Relaxed structures from a DFT study of the aqueous cleavage of the Ti-O bond of Ti(OH)3-OTi(OH)3 (a cluster model of TiO2) by H3PO4; 3 further explicit waters

They can include metastable forms and fragments. Learned potentials proposed many of the starting structures.

The reactants' complex (15 H, 14 O, 1 P and 2 Ti atoms, singlet), relaxed in B3LYP-D4 in a continuum of water:
32
pbc="F F F"
O -1.979 -1.221 -1.328
Ti -2.752 -0.444 0.158
O -4.56 -0.658 0.254
O -2.372 1.316 0.064
O -1.906 -1.187 1.582
Ti -0.187 -1.263 2.166
O 0.747 -2.094 0.812
O 0.486 0.405 2.292
O -0.057 -2.083 3.789
O 1.868 -0.393 -0.812
P 0.967 0.786 -1.328
O -0.081 0.224 -2.346
O 1.888 1.639 -2.241
O 0.332 1.541 -0.193
O -0.675 -3.598 -0.971
O 1.561 3.79 0.83
O 3.385 3.359 -1.117
H -1.587 -2.129 -1.256
H -5.032 -1.506 0.229
H -1.407 1.536 -0.028
H 0.278 -2.727 0.21
H 0.481 0.92 1.443
H -0.203 -3.027 3.96
H 1.435 -1.05 -0.168
H -0.832 -0.344 -1.954
H 2.529 2.31 -1.779
H -1.185 -4.352 -0.634
H -0.182 -3.941 -1.734
H 1.005 4.57 0.676
H 1.033 3.026 0.5
H 2.816 3.621 -0.344
H 4.188 2.973 -0.732

The products' complex (15 H, 14 O, 1 P and 2 Ti atoms, singlet), relaxed in B3LYP-D4 in a continuum of water:
32
pbc="F F F"
O -2.083 -2.067 0.766
Ti -2.488 -0.455 1.617
O -2.964 0.631 0.282
O -3.789 -0.67 2.873
O -1.002 0.172 2.465
Ti 1.908 0.339 0.259
O 2.591 -0.717 1.511
O 0.884 1.6 1.055
O 3.141 1.086 -0.871
O -1.241 0.637 -1.781
P -0.405 -0.605 -1.873
O 0.723 -0.638 -0.807
O -1.244 -1.918 -1.695
O 0.256 -0.807 -3.276
O -0.433 3.029 -0.745
O 0.948 -1.54 3.406
O 2.345 0.686 -3.537
H -1.754 -2.842 1.249
H -2.378 0.708 -0.525
H -4.739 -0.596 2.686
H 2.028 -1.077 2.27
H 0.416 2.249 0.444
H 4.101 0.964 -0.776
H 2.681 0.843 -2.623
H -0.357 0.758 1.991
H -1.606 -2.032 -0.752
H -0.709 2.212 -1.228
H 0.164 3.496 -1.349
H 0.166 -1.001 3.133
H 0.683 -2.462 3.264
H 3.07 0.243 -4.004
H 1.088 -0.227 -3.428

An intermediate (15 H, 14 O, 1 P and 2 Ti atoms, singlet), relaxed in B3LYP-D4 in a continuum of water:
32
pbc="F F F"
O -1.906 1.578 3.851
Ti -1.768 1.046 2.112
O -3.192 -0.024 1.562
O -1.798 2.496 0.968
O -0.256 0.189 1.773
Ti 0.768 -0.298 0.227
O 1.41 -1.859 -1.033
O 1.612 1.051 -0.205
O 2.073 -1.359 1.528
O -2.084 1.7 -1.585
P -1.99 0.126 -1.744
O -1.929 -0.245 -3.183
O -3.29 -0.483 -1.072
O -0.798 -0.361 -0.906
O 0.62 3.541 0.414
O 0.496 -1.617 -3.514
O 3.918 -2.458 -0.073
H -1.297 1.331 4.566
H -4.049 -0.005 2.017
H 2.359 -0.897 2.333
H 2.347 -2.152 -0.987
H -0.381 -1.165 -3.464
H 2.879 -1.763 1.109
H -2.024 2.024 -0.635
H 4.228 -3.367 0.072
H -3.321 -0.345 -0.076
H 1.106 3.881 1.181
H 1.054 2.68 0.196
H 1.109 -1.806 -1.989
H 0.323 -2.46 -3.96
H 4.71 -1.949 -0.312
H -0.929 2.971 0.829

An intermediate (15 H, 14 O, 1 P and 2 Ti atoms, singlet), relaxed in B3LYP-D4 in a continuum of water:
32
pbc="F F F"
O -1.658 1.563 3.427
Ti -1.544 0.911 1.761
O -2.982 -0.147 1.334
O -1.436 2.158 0.478
O 0.056 -0.073 1.626
Ti 1.187 -0.666 -0.033
O 1.849 -2.07 -1.458
O 1.818 0.748 -0.608
O 2.447 -1.45 1.148
O -1.633 1.025 -2.014
P -1.65 -0.561 -1.903
O -1.573 -1.14 -3.271
O -3.036 -0.96 -1.239
O -0.555 -0.981 -0.917
O 0.881 3.224 -0.044
O 0.934 -1.929 -3.905
O 1.477 -0.98 3.639
H -1.517 2.471 3.744
H -3.571 -0.561 1.986
H 2.034 -1.275 2.876
H 2.797 -2.273 -1.473
H 0.001 -1.625 -3.753
H 3.365 -1.142 1.107
H -1.604 1.492 -1.137
H 0.512 -0.316 2.492
H -3.102 -0.708 -0.275
H 1.305 2.367 -0.304
H 0.876 3.764 -0.849
H 1.535 -1.997 -2.417
H 1.353 -1.221 -4.418
H 2.008 -0.312 4.101
H -0.57 2.663 0.302

An intermediate (15 H, 14 O, 1 P and 2 Ti atoms, singlet), relaxed in B3LYP-D4 in a continuum of water:
32
pbc="F F F"
O -0.523 2.475 2.65
Ti 0.85 1.721 1.628
O 1.799 3.255 1.338
O 2.246 0.642 2.251
O 0.389 1.336 -0.096
Ti -0.032 0.102 -1.327
O -1.008 -1.358 -2.594
O 0.053 1.11 -2.85
O -1.997 0.314 -0.737
O 0.086 -1.555 0.042
P 1.544 -1.895 -0.376
O 1.707 -0.793 -1.491
O 2.548 -1.584 0.805
O 1.796 -3.29 -0.838
O -0.254 -3.892 -2.527
O -0.326 -0.12 2.257
O -2.811 1.813 1.234
H -0.47 3.431 2.811
H 2.441 3.653 1.946
H 2.175 0.244 3.135
H -1.105 -1.086 -3.52
H 0.312 2.045 -2.811
H -2.64 -0.396 -0.881
H 0.083 -4.197 -3.383
H -0.74 -2.329 -2.602
H 2.428 -0.716 1.296
H 0.546 -3.797 -1.948
H -3.249 2.609 0.895
H -1.28 0.016 2.361
H -0.228 -0.785 1.526
H -2.044 2.138 1.766
H -2.299 0.888 0.042

An intermediate (15 H, 14 O, 1 P and 2 Ti atoms, singlet), relaxed in B3LYP-D4 in a continuum of water:
32
pbc="F F F"
O 3.68 -0.052 -1.966
Ti 2.152 -0.643 -1.193
O 2.455 -1.966 -0.036
O 0.953 -1.061 -2.504
O 1.34 0.797 -0.285
Ti -0.67 1.024 0.34
O -0.936 0.851 -1.76
O -0.251 2.765 0.581
O -2.504 1.175 0.435
O -0.601 -1.084 0.293
P -0.31 -1.207 1.815
O -0.327 0.338 2.138
O 0.95 -1.926 2.17
O -1.514 -1.892 2.56
O 2.473 3.173 0.197
O -3.752 -0.694 1.989
O -0.799 -2.93 -1.669
H 4.571 -0.246 -1.63
H 1.952 -2.037 0.829
H 0.328 -1.825 -2.356
H -0.317 0.22 -2.208
H 0.655 3.141 0.549
H -3.042 1.81 -0.065
H -0.851 -2.332 -0.883
H -1.832 0.607 -2.045
H 1.88 1.624 -0.157
H 3.125 3.242 0.911
H 2.829 3.697 -0.537
H -3.402 0.038 1.422
H -2.415 -1.452 2.384
H -1.676 -2.895 -2.079
H -4.145 -0.258 2.761
